Relaxed structures: Pnma SrZrO3(101) on Pm-3m SrTiO3(100)

1 cell of SrZrO3(101) on 4 of SrTiO3(100), with [10-1] along [010]; the film is strained by −4.9% and −4.9% in the plane and +4.1% along its normal. The learned potential PET-MAD placed the film on the substrate, for up to three pairs of terminations. DFT then relaxed up to 6 Å on each side of the interface, with the rest of the substrate held and the rest of the film rigid, and the same atoms of each slab alone.

The interface (120 O, 40 Sr, 20 Ti and 20 Zr atoms), relaxed in r2SCAN+rVV10:
200
Lattice="7.804 0 0 0 7.804 0 0 0 53.76" pbc="T T F"
O 1.948 1.948 7.245
O 5.85 1.948 7.245
O 1.948 5.85 7.245
O 5.85 5.85 7.245
Sr 0.004 0.002 7.453
Sr 3.906 0.002 7.453
Sr 0.004 3.904 7.453
Sr 3.906 3.904 7.453
Ti 1.952 1.952 9.145
Ti 5.854 1.952 9.145
Ti 1.952 5.854 9.145
Ti 5.854 5.854 9.145
O 3.901 1.949 9.191
O 7.803 1.949 9.191
O 1.95 3.9 9.19
O 5.852 3.9 9.19
O 3.901 5.851 9.191
O 7.803 5.851 9.191
O 1.95 7.802 9.19
O 5.852 7.802 9.19
Sr 0.002 0.001 11.199
Sr 3.904 0.001 11.199
O 1.95 1.949 11.156
O 5.852 1.949 11.156
Sr 0.002 3.903 11.199
Sr 3.904 3.903 11.199
O 1.95 5.851 11.156
O 5.852 5.851 11.156
O 1.951 0 13.091
O 5.853 0 13.091
O 0 1.951 13.091
Ti 1.951 1.951 13.091
O 3.902 1.951 13.091
Ti 5.853 1.951 13.091
O 1.951 3.902 13.091
O 5.853 3.902 13.091
O 0 5.853 13.091
Ti 1.951 5.853 13.091
O 3.902 5.853 13.091
Ti 5.853 5.853 13.091
Sr 0 0 15.042
Sr 3.902 0 15.042
O 1.951 1.951 15.042
O 5.853 1.951 15.042
Sr 0 3.902 15.042
Sr 3.902 3.902 15.042
O 1.951 5.853 15.042
O 5.853 5.853 15.042
O 1.951 0 16.993
O 5.853 0 16.993
O 0 1.951 16.993
Ti 1.951 1.951 16.993
O 3.902 1.951 16.993
Ti 5.853 1.951 16.993
O 1.951 3.902 16.993
O 5.853 3.902 16.993
O 0 5.853 16.993
Ti 1.951 5.853 16.993
O 3.902 5.853 16.993
Ti 5.853 5.853 16.993
Sr 0 0 18.944
Sr 3.902 0 18.944
O 1.951 1.951 18.944
O 5.853 1.951 18.944
Sr 0 3.902 18.944
Sr 3.902 3.902 18.944
O 1.951 5.853 18.944
O 5.853 5.853 18.944
O 2 0.001 20.916
O 5.809 0.001 20.867
O 0.004 1.904 20.907
Ti 5.838 1.943 20.892
Ti 1.942 1.956 20.893
O 3.906 2 20.875
O 1.903 3.902 20.865
O 5.904 3.903 20.915
Ti 1.941 5.849 20.893
O 3.906 5.806 20.877
O 0.004 5.901 20.905
Ti 5.837 5.854 20.892
O 5.83 1.906 22.84
O 1.993 2.003 22.838
Sr 3.889 3.9 22.825
Sr 7.79 3.902 22.821
O 1.991 5.804 22.838
O 5.834 5.9 22.839
Sr 3.885 7.803 22.831
Sr 7.785 7.802 22.828
O 1.872 0.002 24.704
O 0.008 2.033 24.731
O 5.774 3.903 24.724
O 0.009 5.773 24.733
O 5.938 0.001 24.845
Ti 1.92 1.94 24.793
O 3.91 1.87 24.833
Ti 5.836 1.95 24.795
Ti 1.917 5.855 24.794
O 3.911 5.936 24.83
Ti 5.833 5.854 24.795
O 2.027 3.904 24.856
Sr 3.903 3.902 26.645
Sr 7.781 0.001 26.711
O 1.896 1.842 26.743
O 5.952 2.029 26.742
Sr 7.787 3.901 26.661
O 5.95 5.777 26.742
O 1.898 5.966 26.742
Sr 3.852 7.802 26.68
O 5.28 0.001 28.708
O 3.908 2.517 28.722
O 1.377 3.903 28.722
O 3.907 5.291 28.721
Zr 5.844 1.932 28.872
Zr 1.968 1.96 28.878
Zr 1.967 5.847 28.878
Zr 5.844 5.873 28.871
O 2.505 0.001 28.993
O 0.005 1.412 28.98
O 6.346 3.903 29.035
O 0.005 6.397 28.974
Sr 0.083 3.903 30.929
Sr 3.988 3.904 30.883
Sr 7.723 0 31.037
O 5.709 1.77 31.004
O 2.147 2.162 30.995
O 2.143 5.645 30.993
O 5.711 6.035 31.002
Sr 3.848 0.001 31.083
O 1.595 0.002 32.775
O 0.024 2.43 32.885
O 5.341 3.904 32.946
O 0.022 5.374 32.889
Zr 1.976 1.953 33.13
Zr 5.878 1.952 33.131
Zr 1.975 5.854 33.129
Zr 5.877 5.853 33.132
O 6.41 -0.001 33.322
O 3.927 1.473 33.386
O 3.927 6.33 33.379
O 2.349 3.903 33.495
Sr 0.12 3.902 35.119
Sr 4.052 3.903 35.2
O 1.738 1.712 35.273
O 6.089 2.193 35.269
O 6.076 5.611 35.269
O 1.746 6.097 35.271
Sr 3.769 7.801 35.338
Sr 7.707 0.004 35.417
O 5.468 0.002 37.048
O 3.897 2.43 37.158
O 1.409 3.904 37.219
O 3.895 5.374 37.163
Zr 1.946 1.952 37.405
Zr 5.849 1.953 37.404
Zr 1.945 5.853 37.405
Zr 5.848 5.854 37.403
O 2.478 -0.001 37.595
O 7.8 1.473 37.66
O 7.799 6.33 37.652
O 6.221 3.903 37.768
Sr 3.993 3.902 39.392
O 5.61 1.712 39.546
O 2.157 2.193 39.542
Sr 0.121 3.903 39.474
O 2.145 5.611 39.542
O 5.618 6.097 39.545
Sr 7.641 7.801 39.612
Sr 3.776 0.004 39.691
O 1.536 0.002 41.322
O 7.769 2.43 41.432
O 7.767 5.374 41.436
O 5.282 3.904 41.493
Zr 1.931 1.943 41.668
Zr 5.821 1.955 41.669
Zr 1.93 5.863 41.666
Zr 5.82 5.852 41.669
O 6.36 0.001 41.861
O 3.877 1.449 41.928
O 3.876 6.357 41.925
O 2.297 3.904 42.02
Sr 0.133 3.905 43.697
Sr 3.971 3.903 43.724
O 1.685 1.713 43.79
O 6.062 2.224 43.803
O 6.06 5.582 43.804
O 1.685 6.094 43.79
Sr 3.825 0.001 43.992
Sr 7.644 0.002 43.954
O 3.865 2.227 45.436
O 3.865 5.578 45.439
O 5.494 0.001 45.806
Zr 1.898 1.908 45.831
Zr 1.897 5.897 45.831
Zr 5.835 2.023 45.859
O 1.583 3.903 45.872
Zr 5.835 5.781 45.859
O 7.76 1.532 45.969
O 7.759 6.276 45.971
O 2.386 0.001 46.277
O 6.012 3.903 46.535

The strained slab of Pnma SrZrO3(101) alone (60 O, 20 Sr and 20 Zr atoms), relaxed in r2SCAN+rVV10:
100
Lattice="7.804 0 0 0 7.804 0 0 0 33.6" pbc="T T F"
O 1.924 1.817 6.91
O 5.95 2.067 6.899
Sr 3.949 3.908 6.941
O 5.946 5.741 6.898
O 1.929 5.991 6.91
Sr 3.772 0.004 6.99
Sr 7.782 0.005 7.045
Sr 7.737 3.905 6.98
O 5.278 0.003 8.856
O 3.908 2.538 8.903
O 1.366 3.905 8.902
O 3.908 5.271 8.906
Zr 5.843 1.94 8.995
Zr 1.962 1.961 9.008
Zr 1.962 5.849 9.007
Zr 5.843 5.87 8.995
O 0.004 1.397 9.136
O 0.004 6.413 9.132
O 2.526 0.003 9.154
O 6.382 3.905 9.161
Sr 0.075 3.905 11.107
Sr 3.974 3.905 11.072
Sr 7.717 0.002 11.214
O 5.711 1.781 11.163
O 2.14 2.156 11.159
O 2.136 5.654 11.159
O 5.714 6.028 11.162
Sr 3.845 0.002 11.262
O 1.591 0.004 12.94
O 0.019 2.433 13.05
O 5.336 3.906 13.11
O 0.018 5.376 13.054
Zr 1.972 1.955 13.295
Zr 5.873 1.954 13.296
Zr 1.971 5.856 13.294
Zr 5.872 5.855 13.296
O 6.405 0.002 13.486
O 3.922 6.332 13.543
O 3.922 1.476 13.551
O 2.344 3.905 13.659
Sr 0.116 3.904 15.283
O 1.733 1.714 15.437
O 6.084 2.195 15.434
Sr 4.048 3.905 15.365
O 6.072 5.613 15.434
O 1.741 6.099 15.436
Sr 3.764 7.803 15.503
Sr 7.703 0.006 15.582
O 5.463 0.004 17.213
O 3.892 2.433 17.323
O 3.89 5.376 17.328
O 1.405 3.906 17.384
Zr 1.942 1.954 17.57
Zr 5.844 1.955 17.568
Zr 1.941 5.855 17.57
Zr 5.843 5.856 17.567
O 2.473 0.002 17.76
O 7.795 1.476 17.824
O 7.795 6.332 17.817
O 6.217 3.905 17.933
Sr 0.116 3.905 19.638
Sr 3.988 3.904 19.557
O 5.606 1.714 19.711
O 2.153 2.195 19.707
O 2.14 5.613 19.707
O 5.614 6.099 19.709
Sr 7.636 7.803 19.776
Sr 3.771 0.006 19.856
O 1.532 0.004 21.486
O 7.764 2.433 21.596
O 7.763 5.376 21.601
O 5.277 3.906 21.657
Zr 1.927 1.945 21.833
Zr 5.816 1.957 21.833
Zr 1.925 5.865 21.831
Zr 5.816 5.854 21.834
O 6.356 0.004 22.025
O 3.872 1.451 22.093
O 3.872 6.359 22.09
O 2.292 3.906 22.184
Sr 0.128 3.907 23.862
Sr 3.966 3.905 23.889
O 1.68 1.715 23.954
O 6.057 2.226 23.968
O 6.055 5.584 23.969
O 1.68 6.096 23.954
Sr 7.64 0.004 24.119
Sr 3.821 0.003 24.157
O 3.861 2.23 25.601
O 3.86 5.58 25.603
O 5.489 0.003 25.971
Zr 1.894 1.91 25.996
Zr 5.83 2.025 26.024
O 1.578 3.905 26.037
Zr 5.83 5.783 26.024
Zr 1.893 5.899 25.996
O 7.755 1.534 26.133
O 7.755 6.278 26.136
O 2.381 0.004 26.441
O 6.008 3.905 26.7

The interface (120 O, 40 Sr, 20 Ti and 20 Zr atoms), relaxed in r2SCAN+rVV10:
200
Lattice="7.804 0 0 0 7.804 0 0 0 53.76" pbc="T T F"
O 1.989 0.034 7.457
O 5.891 0.034 7.457
O 0.046 1.979 7.463
O 3.948 1.979 7.463
O 1.989 3.936 7.457
O 5.891 3.936 7.457
O 0.046 5.881 7.463
O 3.948 5.881 7.463
Ti 1.89 1.905 7.551
Ti 5.792 1.905 7.551
Ti 1.89 5.807 7.551
Ti 5.792 5.807 7.551
Sr 3.867 3.886 9.291
Sr 7.769 3.886 9.291
Sr 3.867 7.788 9.291
Sr 7.769 7.788 9.291
O 1.97 1.957 9.391
O 5.872 1.957 9.391
O 1.97 5.859 9.391
O 5.872 5.859 9.391
O 1.979 0.001 11.342
O 5.881 0.001 11.342
O 0.022 1.952 11.341
O 3.924 1.952 11.341
O 1.979 3.902 11.342
O 5.881 3.902 11.342
O 0.022 5.854 11.341
O 3.924 5.854 11.341
Ti 1.908 1.948 11.359
Ti 5.81 1.948 11.359
Ti 1.908 5.85 11.359
Ti 5.81 5.85 11.359
Sr 0 0 13.281
Sr 3.902 0 13.281
O 1.951 1.951 13.281
O 5.853 1.951 13.281
Sr 0 3.902 13.281
Sr 3.902 3.902 13.281
O 1.951 5.853 13.281
O 5.853 5.853 13.281
O 1.951 0 15.232
O 5.853 0 15.232
O 0 1.951 15.232
Ti 1.951 1.951 15.232
O 3.902 1.951 15.232
Ti 5.853 1.951 15.232
O 1.951 3.902 15.232
O 5.853 3.902 15.232
O 0 5.853 15.232
Ti 1.951 5.853 15.232
O 3.902 5.853 15.232
Ti 5.853 5.853 15.232
Sr 0 0 17.183
Sr 3.902 0 17.183
O 1.951 1.951 17.183
O 5.853 1.951 17.183
Sr 0 3.902 17.183
Sr 3.902 3.902 17.183
O 1.951 5.853 17.183
O 5.853 5.853 17.183
O 1.951 0 19.134
O 5.853 0 19.134
O 0 1.951 19.134
Ti 1.951 1.951 19.134
O 3.902 1.951 19.134
Ti 5.853 1.951 19.134
O 1.951 3.902 19.134
O 5.853 3.902 19.134
O 0 5.853 19.134
Ti 1.951 5.853 19.134
O 3.902 5.853 19.134
Ti 5.853 5.853 19.134
Sr 3.893 0.002 21.068
Sr 7.797 0.001 21.066
O 1.968 1.932 21.079
O 5.847 1.962 21.079
Sr 3.894 3.903 21.069
Sr 7.793 3.903 21.068
O 5.85 5.841 21.079
O 1.966 5.873 21.079
O 5.77 -0.001 23.002
O 0.006 1.867 22.999
Ti 1.927 1.958 23.035
O 3.908 2.036 23.049
Ti 5.838 1.956 23.035
O 1.867 3.902 22.98
O 5.94 3.901 23.045
Ti 1.925 5.849 23.035
O 3.909 5.769 23.045
O 0.006 5.937 23.003
Ti 5.835 5.857 23.034
O 2.033 0.001 23.068
Sr 3.894 0.001 24.902
Sr 7.782 0.002 24.916
Sr 3.872 3.905 24.924
Sr 7.792 3.905 24.939
O 5.911 1.92 24.983
O 1.923 2.028 24.986
O 1.928 5.779 24.986
O 5.906 5.884 24.983
O 1.378 0.002 27
O 3.904 1.378 27.012
O 5.263 3.904 27.021
O 3.904 6.429 27.015
Zr 1.963 1.949 27.119
Zr 5.841 1.967 27.113
Zr 5.841 5.841 27.114
Zr 1.963 5.86 27.12
O 6.379 0.001 27.188
O 0.002 2.503 27.175
O 2.509 3.904 27.208
O 0.002 5.303 27.17
Sr 0.043 0.006 29.174
Sr 3.935 0.003 29.174
O 2.088 1.798 29.245
O 5.763 2.077 29.244
O 5.763 5.729 29.245
O 2.089 6.01 29.245
Sr 3.884 3.905 29.302
Sr 7.736 3.905 29.251
O 1.453 3.905 31.138
O 5.293 0.002 31.228
O 0.013 1.414 31.185
O 0.013 6.396 31.181
Zr 5.883 1.947 31.386
Zr 1.953 1.969 31.383
Zr 1.953 5.841 31.383
Zr 5.884 5.862 31.387
O 3.917 2.472 31.535
O 6.415 3.905 31.52
O 3.917 5.34 31.541
O 2.366 0.003 31.73
Sr 0.137 0.002 33.355
Sr 4.069 0.003 33.436
O 6.093 1.711 33.505
O 1.762 2.197 33.507
O 1.755 5.616 33.509
O 6.106 6.097 33.505
Sr 3.785 3.901 33.574
Sr 7.724 3.908 33.653
O 5.484 3.906 35.284
O 3.911 1.474 35.399
O 3.913 6.334 35.394
O 1.426 0.004 35.455
Zr 1.962 1.953 35.641
Zr 5.865 1.954 35.638
Zr 1.963 5.856 35.641
Zr 5.865 5.857 35.639
O 2.495 3.903 35.831
O 0.012 2.43 35.888
O 0.012 5.377 35.895
O 6.238 0.003 36.004
Sr 4.009 0.002 37.628
Sr 0.138 0.003 37.709
O 2.161 1.711 37.778
O 5.635 2.197 37.781
Sr 7.658 3.901 37.847
O 5.627 5.616 37.782
O 2.174 6.097 37.778
Sr 3.792 3.908 37.927
O 1.553 3.906 39.558
O 5.298 0.004 39.728
O 7.784 1.474 39.672
O 7.786 6.334 39.668
Zr 1.933 1.954 39.912
Zr 5.835 1.953 39.914
Zr 1.934 5.857 39.913
Zr 5.836 5.856 39.914
O 6.367 3.903 40.105
O 3.885 2.43 40.161
O 3.885 5.377 40.169
O 2.307 0.003 40.277
Sr 0.052 0.004 41.947
Sr 3.997 0 41.996
O 5.994 1.769 42.04
O 1.765 2.164 42.041
O 1.764 5.645 42.041
O 5.999 6.039 42.039
Sr 3.804 3.901 42.101
Sr 7.739 3.904 42.136
O 1.365 0.002 44.048
O 5.318 3.904 44.026
O 3.893 1.394 44.072
O 3.894 6.41 44.073
Zr 5.859 1.941 44.215
Zr 1.938 1.955 44.206
Zr 1.938 5.851 44.205
Zr 5.86 5.865 44.213
O 7.795 2.534 44.306
O 2.525 3.903 44.313
O 7.795 5.27 44.303
O 6.414 0.001 44.372
Sr 0.135 0.001 46.23
Sr 3.93 0.003 46.174
Sr 3.968 3.905 46.239
O 1.974 1.8 46.3
O 5.746 2.083 46.311
Sr 7.751 3.904 46.272
O 5.75 5.722 46.311
O 1.972 6.002 46.3

The strained slab of Pnma SrZrO3(101) alone (60 O, 20 Sr and 20 Zr atoms), relaxed in r2SCAN+rVV10:
100
Lattice="7.804 0 0 0 7.804 0 0 0 33.6" pbc="T T F"
O 3.85 1.746 6.861
O 3.851 6.07 6.86
O 7.743 2.243 7.347
O 7.744 5.574 7.361
Zr 1.993 1.95 7.546
Zr 5.75 1.977 7.532
Zr 5.749 5.839 7.536
Zr 1.996 5.866 7.549
O 1.577 0.006 7.588
O 5.407 3.908 7.82
O 5.891 0.007 7.945
O 2.108 3.908 8.049
Sr 7.706 3.907 9.442
Sr 0.007 0.006 9.496
Sr 3.972 0.009 9.626
O 2.179 1.73 9.61
O 5.702 2.051 9.637
O 5.695 5.765 9.639
O 2.188 6.086 9.611
Sr 3.843 3.908 9.787
O 1.488 3.909 11.372
O 0.015 1.413 11.527
O 0.016 6.399 11.521
O 5.309 0.006 11.645
Zr 1.941 1.971 11.743
Zr 1.943 5.846 11.743
Zr 5.89 1.957 11.758
Zr 5.89 5.858 11.758
O 3.914 2.455 11.943
O 6.434 3.908 11.885
O 3.915 5.36 11.952
O 2.36 0.006 12.098
Sr 0.131 0.005 13.722
Sr 4.063 0.006 13.804
O 6.087 1.714 13.872
O 1.757 2.2 13.875
Sr 3.78 3.904 13.942
O 1.749 5.619 13.876
O 6.1 6.1 13.872
Sr 7.718 3.911 14.021
O 5.479 3.909 15.652
O 1.42 0.007 15.823
O 3.906 1.477 15.766
O 3.908 6.338 15.762
Zr 1.956 1.956 16.009
Zr 5.859 1.957 16.006
Zr 1.958 5.859 16.008
Zr 5.86 5.86 16.007
O 2.489 3.906 16.199
O 0.006 2.433 16.255
O 0.007 5.38 16.263
O 6.232 0.006 16.372
Sr 4.004 0.005 17.996
Sr 0.132 0.006 18.077
O 2.156 1.714 18.146
O 5.629 2.2 18.148
O 5.622 5.619 18.15
O 2.168 6.1 18.146
Sr 7.652 3.904 18.215
Sr 3.787 3.911 18.294
O 1.547 3.909 19.925
O 7.778 1.477 20.04
O 7.78 6.338 20.035
O 5.293 0.007 20.096
Zr 1.928 1.957 20.279
Zr 5.829 1.956 20.282
Zr 1.928 5.86 20.28
Zr 5.83 5.859 20.282
O 3.879 2.433 20.529
O 6.362 3.906 20.472
O 3.879 5.38 20.536
O 2.301 0.006 20.645
Sr 0.047 0.007 22.314
Sr 3.992 0.004 22.363
O 5.988 1.772 22.407
O 1.759 2.167 22.408
O 1.758 5.648 22.408
O 5.993 6.042 22.406
Sr 3.798 3.904 22.469
Sr 7.734 3.907 22.503
O 1.359 0.005 24.416
O 3.888 1.397 24.44
O 5.312 3.907 24.394
O 3.889 6.413 24.44
Zr 5.854 1.944 24.582
Zr 1.933 1.959 24.573
Zr 1.933 5.854 24.573
Zr 5.855 5.869 24.581
O 6.408 0.004 24.74
O 7.789 2.537 24.674
O 2.519 3.906 24.681
O 7.789 5.273 24.671
Sr 3.925 0.006 26.541
Sr 0.129 0.004 26.597
Sr 3.962 3.908 26.606
Sr 7.745 3.908 26.64
O 1.969 1.803 26.668
O 5.74 2.086 26.678
O 5.745 5.726 26.678
O 1.966 6.005 26.668

The interface (120 O, 40 Sr, 20 Ti and 20 Zr atoms), relaxed in r2SCAN+rVV10:
200
Lattice="7.804 0 0 0 7.804 0 0 0 53.76" pbc="T T F"
O 1.948 1.948 7.3
O 5.85 1.948 7.3
O 1.948 5.85 7.3
O 5.85 5.85 7.3
Sr 0.004 0.002 7.509
Sr 3.906 0.002 7.509
Sr 0.004 3.904 7.509
Sr 3.906 3.904 7.509
O 3.901 1.949 9.246
O 7.803 1.949 9.246
Ti 1.952 1.952 9.201
Ti 5.854 1.952 9.201
O 1.95 3.9 9.245
O 5.852 3.9 9.245
Ti 1.952 5.854 9.201
O 3.901 5.851 9.246
Ti 5.854 5.854 9.201
O 7.803 5.851 9.246
O 1.95 7.802 9.245
O 5.852 7.802 9.245
O 1.95 1.949 11.212
O 5.852 1.949 11.212
O 1.95 5.851 11.212
O 5.852 5.851 11.212
Sr 0.002 0.001 11.254
Sr 3.904 0.001 11.254
Sr 0.002 3.903 11.254
Sr 3.904 3.903 11.254
O 1.951 0 13.147
O 5.853 0 13.147
O 0 1.951 13.147
Ti 1.951 1.951 13.147
O 3.902 1.951 13.147
Ti 5.853 1.951 13.147
O 1.951 3.902 13.147
O 5.853 3.902 13.147
O 0 5.853 13.147
Ti 1.951 5.853 13.147
O 3.902 5.853 13.147
Ti 5.853 5.853 13.147
Sr 0 0 15.098
Sr 3.902 0 15.098
O 1.951 1.951 15.098
O 5.853 1.951 15.098
Sr 0 3.902 15.098
Sr 3.902 3.902 15.098
O 1.951 5.853 15.098
O 5.853 5.853 15.098
O 1.951 0 17.049
O 5.853 0 17.049
O 0 1.951 17.049
Ti 1.951 1.951 17.049
O 3.902 1.951 17.049
Ti 5.853 1.951 17.049
O 1.951 3.902 17.049
O 5.853 3.902 17.049
O 0 5.853 17.049
Ti 1.951 5.853 17.049
O 3.902 5.853 17.049
Ti 5.853 5.853 17.049
Sr 0 0 19
Sr 3.902 0 19
O 1.951 1.951 19
O 5.853 1.951 19
Sr 0 3.902 19
Sr 3.902 3.902 19
O 1.951 5.853 19
O 5.853 5.853 19
O 1.886 0.012 20.903
Ti 1.947 1.912 20.943
Ti 5.853 1.921 20.942
O 5.788 3.915 20.893
Ti 1.946 5.82 20.945
Ti 5.845 5.814 20.939
O 5.923 0.014 20.963
O 3.903 1.893 20.961
O 0.004 2.028 20.957
O 2.021 3.915 20.963
O 0.004 5.796 20.965
O 3.905 5.93 20.953
O 1.954 1.923 22.899
O 5.855 2.06 22.886
Sr 3.913 3.842 22.917
Sr 7.791 3.845 22.917
O 5.849 5.819 22.89
O 1.961 5.951 22.895
Sr 0.02 7.742 22.92
Sr 3.883 7.746 22.905
O 5.837 0.047 24.543
O 1.937 3.949 24.572
O 1.963 0.057 24.762
Ti 1.959 1.831 24.819
Ti 5.849 1.804 24.794
O 5.864 3.958 24.759
Ti 1.957 5.707 24.812
Ti 5.851 5.734 24.804
O 3.909 2.034 25.017
O 7.8 1.994 25.015
O 0.01 5.926 25.012
O 3.895 5.884 25.023
O 5.848 1.806 26.8
O 1.95 2.296 26.812
O 1.95 5.719 26.845
O 5.848 6.204 26.762
Zr 7.794 2.168 27.238
Zr 0.001 6.043 27.241
Zr 3.928 2.147 27.267
Zr 3.92 6.054 27.269
O 3.588 0.182 27.563
O 7.482 4.089 27.607
O 0.113 0.185 27.734
O 3.996 4.084 27.817
Sr 1.957 0.208 29.408
Sr 5.923 0.202 29.374
O 4.148 1.987 29.426
O 0.051 2.243 29.424
Sr 1.9 4.103 29.396
O 0.038 5.942 29.425
O 4.169 6.194 29.427
Sr 5.85 4.106 29.537
O 3.456 4.098 31.282
O 7.308 0.196 31.399
O 2.035 1.606 31.385
O 2.036 6.589 31.369
Zr 3.969 2.163 31.549
Zr 3.971 6.035 31.549
Zr 0.097 2.144 31.561
Zr 0.098 6.053 31.56
O 5.939 2.667 31.706
O 0.638 4.098 31.689
O 5.94 5.531 31.721
O 4.389 0.196 31.905
Sr 2.16 0.195 33.529
Sr 6.093 0.196 33.61
O 0.313 1.904 33.679
O 3.786 2.39 33.681
Sr 5.809 4.094 33.748
O 3.778 5.809 33.683
O 0.325 6.29 33.679
Sr 1.944 4.101 33.828
O 7.508 4.099 35.459
O 3.45 0.197 35.629
O 5.935 1.667 35.573
O 5.937 6.527 35.568
Zr 0.084 2.147 35.813
Zr 3.986 2.146 35.815
Zr 0.085 6.05 35.814
Zr 3.987 6.049 35.815
O 4.518 4.096 36.005
O 2.036 2.623 36.062
O 2.036 5.57 36.069
O 0.458 0.196 36.178
Sr 6.033 0.195 37.802
Sr 2.161 0.196 37.884
O 4.185 1.904 37.953
O 7.659 2.39 37.955
Sr 1.878 4.094 38.022
O 7.651 5.809 37.956
O 4.198 6.29 37.953
Sr 5.816 4.101 38.101
O 3.577 4.099 39.732
O 2.003 1.667 39.846
O 2.005 6.527 39.842
O 7.322 0.197 39.903
Zr 0.054 2.146 40.089
Zr 3.957 2.147 40.086
Zr 0.055 6.049 40.088
Zr 3.957 6.05 40.087
O 5.908 2.623 40.336
O 0.587 4.096 40.279
O 5.909 5.57 40.343
O 4.33 0.196 40.452
Sr 2.076 0.197 42.121
Sr 6.021 0.193 42.17
O 0.213 1.962 42.214
O 3.789 2.357 42.215
O 3.788 5.838 42.215
O 0.219 6.232 42.213
Sr 1.959 4.097 42.31
Sr 5.827 4.094 42.275
O 3.389 0.195 44.222
O 5.917 1.587 44.246
O 7.341 4.097 44.201
O 5.918 6.603 44.247
Zr 0.079 2.134 44.389
Zr 3.962 2.148 44.38
Zr 3.962 6.044 44.38
Zr 0.08 6.058 44.387
O 0.633 0.194 44.547
O 2.014 2.727 44.481
O 4.548 4.096 44.487
O 2.014 5.463 44.478
Sr 5.954 0.196 46.348
Sr 2.159 0.194 46.404
Sr 1.97 4.097 46.447
Sr 5.991 4.098 46.413
O 3.998 1.993 46.474
O 7.769 2.276 46.485
O 7.774 5.915 46.485
O 3.996 6.195 46.474
